Relaxed surfaces of LaGe2Mg6 (P-3m1)

Miller indices refer to the conventional cell with roughly a = 4.8 Å, c = 10.5 Å. A slab's termination, or an adsorbate's site, needn't be the most stable one. Unless it was free, the lattice is the bulk crystal's, which may come from another functional.

A (11-20) slab (10 Ge, 5 La and 30 Mg atoms), relaxed in r2SCAN:
45
Lattice="8.2643 0 0 0 10.1455 0 0 0 25.1828" pbc="T T F"
Mg 2.732 4.615 7.488
Mg 5.532 5.53 7.488
Mg 5.355 2.351 7.63
Mg 2.909 7.794 7.63
Mg 8.188 3.434 7.673
Mg 0.076 6.711 7.673
Ge 2.568 1.925 8.032
Ge 5.696 8.22 8.032
La 0 0 8.19
Mg 4.051 3.559 10.04
Mg 4.213 6.587 10.04
Mg 6.839 4.64 10.079
Mg 1.425 5.506 10.079
La 4.132 0 10.186
Ge 6.825 1.852 10.247
Ge 1.439 8.294 10.247
Mg 1.299 2.403 10.34
Mg 6.965 7.742 10.34
La 0 0 12.591
Ge 2.762 1.715 12.591
Mg 5.413 2.374 12.591
Mg 8.092 3.611 12.591
Mg 2.731 4.541 12.591
Mg 5.533 5.604 12.591
Mg 0.173 6.535 12.591
Mg 2.852 7.771 12.591
Ge 5.502 8.431 12.591
Mg 1.299 2.403 14.843
Mg 6.965 7.742 14.843
Ge 6.825 1.852 14.936
Ge 1.439 8.294 14.936
La 4.132 0 14.997
Mg 4.051 3.559 15.143
Mg 6.839 4.64 15.104
Mg 1.425 5.506 15.104
Mg 4.213 6.587 15.143
La 0 0 16.993
Ge 2.568 1.925 17.151
Ge 5.696 8.22 17.151
Mg 8.188 3.434 17.51
Mg 0.076 6.711 17.51
Mg 5.355 2.351 17.553
Mg 2.909 7.794 17.553
Mg 2.732 4.615 17.695
Mg 5.532 5.53 17.695

A (01-13) slab (8 Ge, 4 La and 24 Mg atoms), relaxed in r2SCAN with the first 18 atoms held:
36
Lattice="4.7714 0 0 -2.3857 16.0189 0 0 0 24.5488" pbc="T T F"
Ge 0 5.41 10.437
Mg 0 8.643 10.836
Mg 2.386 6.809 10.902
Mg 2.386 10.383 10.885
La 2.386 3.198 10.966
Mg 0 12.031 11.047
Mg 0 15.605 11.029
Mg 2.386 13.771 11.095
Ge 0 0.985 11.495
Ge 2.386 8.608 13.054
Mg 0 10.007 13.52
Mg 2.386 11.841 13.454
Mg 0 13.581 13.502
Mg 0 2.784 13.646
La 0 6.395 13.583
Mg 2.386 0.95 13.712
Mg 2.386 15.229 13.664
Ge 2.386 4.183 14.112
Mg 2.386 5.269 7.329
Ge 2.386 2.343 7.987
Mg 0 6.973 8.12
Mg 0 3.719 8.239
Mg 2.386 8.777 8.241
La 0 0.323 8.449
Mg 0 10.519 8.412
Mg 2.386 12.423 8.41
Ge 0 13.887 8.875
Ge 0 11.725 15.674
La 2.386 9.27 16.099
Mg 2.386 13.189 16.138
Mg 0 15.093 16.136
Mg 0 0.816 16.308
Mg 2.386 5.874 16.31
Mg 2.386 2.621 16.429
Ge 0 7.25 16.562
Mg 0 4.324 17.22

A (10-10) slab (6 Ge, 3 La and 18 Mg atoms), relaxed in r2SCAN:
27
Lattice="4.7714 0 0 0 10.1455 0 0 0 26.6591" pbc="T T F"
Mg 0 5.367 7.448
Mg 0 2.021 7.765
Ge 0 8.069 8.154
Mg 2.386 3.524 8.607
Mg 2.386 6.645 8.848
La 2.386 9.958 9.397
Mg 0 4.495 10.3
Ge 0 1.737 10.598
Mg 0 7.608 10.757
Mg 2.386 2.397 11.782
Mg 2.386 5.554 11.859
Ge 2.386 8.323 12.127
Mg 0 3.585 13.154
La 0 0 13.33
Mg 0 6.561 13.505
Ge 2.386 1.822 14.532
Mg 2.386 4.591 14.8
Mg 2.386 7.749 14.878
Mg 0 2.537 15.902
Ge 0 8.409 16.061
Mg 0 5.65 16.359
La 2.386 0.188 17.262
Mg 2.386 3.501 17.811
Mg 2.386 6.621 18.052
Ge 0 2.077 18.506
Mg 0 8.125 18.894
Mg 0 4.778 19.211

A (01-12) slab (16 Ge, 8 La and 48 Mg atoms), relaxed in r2SCAN with the first 28 atoms held:
72
Lattice="9.5428 0 0 0 13.0855 0 0 0 28.4551" pbc="T T F"
Mg 0 10.334 11.907
Mg 4.771 10.334 11.907
Mg 2.386 12.144 12.21
Mg 7.157 12.144 12.21
Ge 0 4.883 12.794
Ge 4.771 4.883 12.794
Ge 0 0.336 12.945
Ge 4.771 0.336 12.945
La 2.386 2.61 12.87
La 7.157 2.61 12.87
Mg 2.386 6.161 13.53
Mg 7.157 6.161 13.53
Mg 0 7.971 13.832
Mg 4.771 7.971 13.832
Mg 2.386 9.666 14.228
Mg 7.157 9.666 14.228
Mg 0 11.248 14.716
Mg 4.771 11.248 14.716
Mg 2.386 12.944 15.111
Mg 7.157 12.944 15.111
Mg 0 1.668 15.413
Mg 4.771 1.668 15.413
Ge 2.386 7.493 15.998
Ge 7.157 7.493 15.998
Ge 2.386 2.946 16.149
Ge 7.157 2.946 16.149
La 0 5.219 16.073
La 4.771 5.219 16.073
Mg 2.386 4.093 7.788
Mg 0.228 6.232 7.918
Mg 4.543 6.232 7.918
Mg 7.157 4.557 8.281
Mg 7.157 7.532 8.549
Mg 2.386 8.12 8.52
Mg 4.918 9.542 9.034
Mg 9.396 9.542 9.034
Ge 7.157 2.275 9.729
Ge 7.157 11.057 9.724
Ge 2.386 2.391 9.815
Ge 2.386 10.837 9.774
La 4.801 0.262 9.852
La 9.513 0.262 9.852
Mg 4.86 3.747 10.2
Mg 9.454 3.747 10.2
Mg 2.386 5.476 10.487
Mg 5.053 6.861 10.865
Mg 9.262 6.861 10.865
Mg 7.157 8.766 11.37
Mg 2.386 8.531 11.453
Mg 4.784 8.736 16.712
Mg 9.53 8.736 16.712
Mg 2.386 10.54 17.007
Mg 7.157 10.589 17.083
Mg 0.041 12.33 17.58
Mg 4.731 12.33 17.58
Mg 7.157 1.029 18.069
Mg 2.386 1.086 18.352
Mg 2.386 4.198 18.577
Mg 7.157 4.167 18.657
La 2.386 7.525 19.102
La 7.157 7.577 19.117
Ge 0.002 5.504 19.176
Ge 4.769 5.504 19.176
Ge 4.836 9.951 19.152
Ge 9.478 9.951 19.152
Mg 0.032 2.792 19.803
Mg 4.74 2.792 19.803
Mg 2.386 11.086 19.881
Mg 7.157 11.431 19.942
Mg 0.272 12.981 20.561
Mg 4.499 12.981 20.561
Mg 7.157 1.256 21.044

A (01-13) slab (6 Ge, 3 La and 18 Mg atoms), relaxed in RPBE:
27
Lattice="4.8684 0 0 -2.4342 16.2591 0 0 0 21.9598" pbc="T T F"
Mg 2.434 5.238 7.242
Ge 2.433 2.378 7.934
Mg 0 6.965 8.021
Mg 2.435 8.846 8.162
Mg 0 3.739 8.339
La 0.001 0.299 8.41
Mg 0.001 10.695 8.431
Mg 2.436 12.711 8.548
Ge 0.001 14.241 8.856
Ge 0 5.478 10.588
Mg 0.001 8.588 10.694
Mg 2.434 6.807 10.774
Mg 2.435 10.446 10.87
La 2.434 3.28 10.98
Mg 0 12.373 11.089
Mg 0 16.012 11.186
Mg 2.434 14.231 11.266
Ge 0 1.082 11.372
Ge 2.433 8.578 13.104
Mg -0.002 10.108 13.412
La -0.001 6.261 13.549
Mg 2.433 12.124 13.529
Mg 0 2.821 13.621
Mg 0 13.973 13.798
Mg 2.434 15.854 13.939
Ge 2.435 4.182 14.026
Mg 2.434 1.321 14.718

A (01-13) slab with H added as an adsorbate (12 Ge, 1 H, 6 La and 36 Mg atoms), relaxed in RPBE with the first 34 atoms held:
55
Lattice="9.7368 0 0 -2.4342 16.2591 0 0 0 21.9598" pbc="T T F"
Mg 2.434 5.238 5.992
Mg 7.303 5.238 5.992
Ge 2.433 2.378 6.684
Ge 7.302 2.378 6.684
Mg 0 6.965 6.771
Mg 4.868 6.965 6.771
Mg 2.435 8.846 6.912
Mg 7.303 8.846 6.912
Mg 0 3.739 7.089
Mg 4.868 3.739 7.089
La 0.001 0.299 7.16
La 4.869 0.299 7.16
Mg 0.001 10.695 7.181
Mg 4.869 10.695 7.181
Mg 2.436 12.711 7.298
Mg 7.304 12.711 7.298
Ge 0.001 14.241 7.606
Ge 4.869 14.241 7.606
Ge 0 5.478 9.338
Ge 4.868 5.478 9.338
Mg 0.001 8.588 9.444
Mg 4.869 8.588 9.444
Mg 2.434 6.807 9.524
Mg 7.303 6.807 9.524
Mg 2.435 10.446 9.62
Mg 7.303 10.446 9.62
La 2.434 3.28 9.73
La 7.303 3.28 9.73
Mg 0 12.373 9.839
Mg 4.868 12.373 9.839
Mg 0 16.012 9.936
Mg 4.868 16.012 9.936
Mg 2.434 14.231 10.016
Mg 7.302 14.231 10.016
Ge 0 1.048 10.171
Ge 4.883 1.048 10.172
Ge 7.314 8.596 11.84
Ge 2.396 8.61 11.852
Mg 4.852 10.01 12.175
Mg -0.025 10.161 12.182
Mg 4.818 2.884 12.335
La -0.017 6.277 12.294
La 4.886 6.268 12.288
Mg 2.529 12.095 12.279
Mg 7.15 12.095 12.291
Mg 0.024 2.849 12.403
Mg -0.042 13.69 12.609
Mg 4.831 14.188 12.553
Mg -2.239 15.848 12.654
Mg 2.104 15.853 12.731
Ge 7.295 4.128 12.8
Ge 2.437 4.274 12.78
Mg 7.19 1.176 13.046
H 0.522 1.292 13.678
Mg 2.471 1.619 13.71

A (01-13) slab with H added as an adsorbate (12 Ge, 1 H, 6 La and 36 Mg atoms), relaxed in RPBE with the first 34 atoms held:
55
Lattice="9.7368 0 0 -2.4342 16.2591 0 0 0 21.9598" pbc="T T F"
Mg 2.434 5.238 5.992
Mg 7.303 5.238 5.992
Ge 2.433 2.378 6.684
Ge 7.302 2.378 6.684
Mg 0 6.965 6.771
Mg 4.868 6.965 6.771
Mg 2.435 8.846 6.912
Mg 7.303 8.846 6.912
Mg 0 3.739 7.089
Mg 4.868 3.739 7.089
La 0.001 0.299 7.16
La 4.869 0.299 7.16
Mg 0.001 10.695 7.181
Mg 4.869 10.695 7.181
Mg 2.436 12.711 7.298
Mg 7.304 12.711 7.298
Ge 0.001 14.241 7.606
Ge 4.869 14.241 7.606
Ge 0 5.478 9.338
Ge 4.868 5.478 9.338
Mg 0.001 8.588 9.444
Mg 4.869 8.588 9.444
Mg 2.434 6.807 9.524
Mg 7.303 6.807 9.524
Mg 2.435 10.446 9.62
Mg 7.303 10.446 9.62
La 2.434 3.28 9.73
La 7.303 3.28 9.73
Mg 0 12.373 9.839
Mg 4.868 12.373 9.839
Mg 0 16.012 9.936
Mg 4.868 16.012 9.936
Mg 2.434 14.231 10.016
Mg 7.302 14.231 10.016
Ge 0.002 1.074 10.13
Ge 4.868 1.067 10.128
Ge 2.591 8.58 11.724
Ge 7.17 8.586 11.726
Mg 4.876 10.207 12.18
La 4.87 6.274 12.288
Mg 2.262 12.079 12.275
Mg 7.48 12.07 12.277
Mg -0.012 2.83 12.365
Mg 4.883 2.816 12.367
La 0.01 6.323 12.414
Mg 0.013 9.742 12.502
Mg 4.875 13.707 12.584
Mg 0.002 14.182 12.577
Mg 2.639 15.876 12.71
Mg 7.101 15.88 12.709
Ge 2.444 4.132 12.788
Ge 7.297 4.215 12.783
Mg 2.434 1.221 13.316
Mg 7.307 1.535 13.727
H 0.013 8.268 13.673

A (01-13) slab with H added as an adsorbate (12 Ge, 1 H, 6 La and 36 Mg atoms), relaxed in RPBE with the first 34 atoms held:
55
Lattice="9.7368 0 0 -2.4342 16.2591 0 0 0 21.9598" pbc="T T F"
Mg 2.434 5.238 5.992
Mg 7.303 5.238 5.992
Ge 2.433 2.378 6.684
Ge 7.302 2.378 6.684
Mg 0 6.965 6.771
Mg 4.868 6.965 6.771
Mg 2.435 8.846 6.912
Mg 7.303 8.846 6.912
Mg 0 3.739 7.089
Mg 4.868 3.739 7.089
La 0.001 0.299 7.16
La 4.869 0.299 7.16
Mg 0.001 10.695 7.181
Mg 4.869 10.695 7.181
Mg 2.436 12.711 7.298
Mg 7.304 12.711 7.298
Ge 0.001 14.241 7.606
Ge 4.869 14.241 7.606
Ge 0 5.478 9.338
Ge 4.868 5.478 9.338
Mg 0.001 8.588 9.444
Mg 4.869 8.588 9.444
Mg 2.434 6.807 9.524
Mg 7.303 6.807 9.524
Mg 2.435 10.446 9.62
Mg 7.303 10.446 9.62
La 2.434 3.28 9.73
La 7.303 3.28 9.73
Mg 0 12.373 9.839
Mg 4.868 12.373 9.839
Mg 0 16.012 9.936
Mg 4.868 16.012 9.936
Mg 2.434 14.231 10.016
Mg 7.302 14.231 10.016
Ge 0.006 1.074 10.127
Ge 4.864 1.07 10.132
Ge 2.468 8.587 11.855
Ge 7.304 8.592 11.859
Mg 0.016 10.026 12.172
Mg 4.88 10.147 12.182
La -0.104 6.291 12.256
La 4.975 6.309 12.255
Mg 2.345 12.084 12.287
Mg 7.409 12.092 12.291
Mg -0.069 2.769 12.368
Mg 4.939 2.775 12.372
Mg 0.01 14.119 12.55
Mg 4.877 13.715 12.595
Mg 2.661 15.842 12.724
Mg 7.087 15.841 12.718
Ge 2.436 4.028 12.789
Ge 7.303 4.212 12.813
Mg 2.439 1.082 13.151
Mg 7.305 1.493 13.784
H 2.434 4.06 14.378

A (01-13) slab (12 Ge, 6 La and 36 Mg atoms), relaxed in RPBE with the first 34 atoms held:
54
Lattice="9.7368 0 0 -2.4342 16.2591 0 0 0 21.9598" pbc="T T F"
Mg 2.434 5.238 5.992
Mg 7.303 5.238 5.992
Ge 2.433 2.378 6.684
Ge 7.302 2.378 6.684
Mg 0 6.965 6.771
Mg 4.868 6.965 6.771
Mg 2.435 8.846 6.912
Mg 7.303 8.846 6.912
Mg 0 3.739 7.089
Mg 4.868 3.739 7.089
La 0.001 0.299 7.16
La 4.869 0.299 7.16
Mg 0.001 10.695 7.181
Mg 4.869 10.695 7.181
Mg 2.436 12.711 7.298
Mg 7.304 12.711 7.298
Ge 0.001 14.241 7.606
Ge 4.869 14.241 7.606
Ge 0 5.478 9.338
Ge 4.868 5.478 9.338
Mg 0.001 8.588 9.444
Mg 4.869 8.588 9.444
Mg 2.434 6.807 9.524
Mg 7.303 6.807 9.524
Mg 2.435 10.446 9.62
Mg 7.303 10.446 9.62
La 2.434 3.28 9.73
La 7.303 3.28 9.73
Mg 0 12.373 9.839
Mg 4.868 12.373 9.839
Mg 0 16.012 9.936
Mg 4.868 16.012 9.936
Mg 2.434 14.231 10.016
Mg 7.302 14.231 10.016
Ge 0.001 1.075 10.124
Ge 4.87 1.075 10.123
Ge 2.445 8.6 11.847
Ge 7.321 8.597 11.847
Mg 0.01 10.097 12.173
Mg 4.881 10.075 12.17
La 4.871 6.249 12.295
La 0.001 6.251 12.296
Mg 2.458 12.094 12.282
Mg 7.291 12.097 12.281
Mg 0.003 2.818 12.368
Mg 4.867 2.818 12.369
Mg 0.007 13.931 12.566
Mg 4.874 13.998 12.564
Mg 2.408 15.873 12.695
Mg 7.335 15.872 12.696
Ge 2.435 4.18 12.793
Ge 7.304 4.168 12.794
Mg 7.305 1.318 13.476
Mg 2.437 1.371 13.55
